Relaxed structures: PtS2 on Mo0.5W0.5S2

In the stack, the two sheets are strained by up to about 3% to share a cell.

The stack (Mo8Pt13S58W8), relaxed in r2SCAN+rVV10:
87
Lattice="12.7062 0 0 6.3531 11.0045 0 0 0 23.0072" pbc="T T F"
S 3.177 1.837 7.002
S 6.353 1.836 7.004
S 9.529 1.836 7.002
S 12.706 1.837 7.001
S 4.764 4.582 7.002
S 7.942 4.583 7.001
S 11.117 4.583 7.002
S 14.295 4.583 7.002
S 6.354 7.337 7
S 9.531 7.338 7.002
S 12.706 7.338 7.003
S 15.882 7.337 7.002
S 7.941 10.086 6.998
S 11.119 10.086 7.001
S 14.294 10.085 7.001
S 17.471 10.085 6.998
W 4.765 2.758 8.562
W 7.941 2.757 8.562
W 11.116 2.758 8.56
W 14.293 2.758 8.559
Mo 3.177 5.495 8.562
Mo 6.355 5.495 8.56
Mo 9.53 5.497 8.561
Mo 12.706 5.496 8.562
W 7.943 8.261 8.555
W 11.119 8.261 8.56
W 14.295 8.258 8.561
W 17.472 8.257 8.556
Mo 6.352 10.999 8.555
Mo 9.53 11 8.558
Mo 12.707 10.999 8.562
Mo 15.882 10.997 8.559
S 3.171 1.839 10.116
S 6.352 1.837 10.123
S 9.528 1.832 10.117
S 12.701 1.834 10.114
S 4.766 4.583 10.123
S 7.945 4.585 10.123
S 11.117 4.583 10.124
S 14.293 4.582 10.124
S 6.359 7.34 10.109
S 9.532 7.344 10.116
S 12.707 7.339 10.121
S 15.887 7.335 10.118
S 7.939 10.088 10.11
S 11.117 10.089 10.121
S 14.295 10.081 10.122
S 17.472 10.08 10.111
S 7.638 0.455 13.512
S 4.224 1.298 13.514
S 13.512 2.149 13.517
S 10.084 2.994 13.513
S 6.661 3.837 13.512
S 3.242 4.686 13.512
S 12.528 5.532 13.51
S 9.104 6.373 13.515
S 5.682 7.223 13.519
S 14.967 8.075 13.514
S 11.551 8.913 13.512
S 8.132 9.76 13.522
S 17.414 10.613 13.521
Pt 0.311 0.172 14.762
Pt 9.594 1.018 14.761
Pt 6.175 1.862 14.761
Pt 2.755 2.71 14.762
Pt 12.039 3.557 14.759
Pt 8.617 4.403 14.761
Pt 5.196 5.248 14.761
Pt 14.481 6.096 14.759
Pt 11.062 6.941 14.759
Pt 7.641 7.787 14.762
Pt 16.925 8.634 14.762
Pt 13.504 9.482 14.76
Pt 10.086 10.327 14.761
S 2.266 0.734 16.009
S 11.549 1.581 16.008
S 8.128 2.428 16.01
S 4.71 3.272 16.009
S 13.994 4.121 16.008
S 10.572 4.966 16.008
S 7.151 5.813 16.009
S 16.436 6.659 16.008
S 13.014 7.507 16.008
S 9.597 8.352 16.008
S 6.174 9.201 16.009
S 15.459 10.047 16.009
S 12.038 10.894 16.009
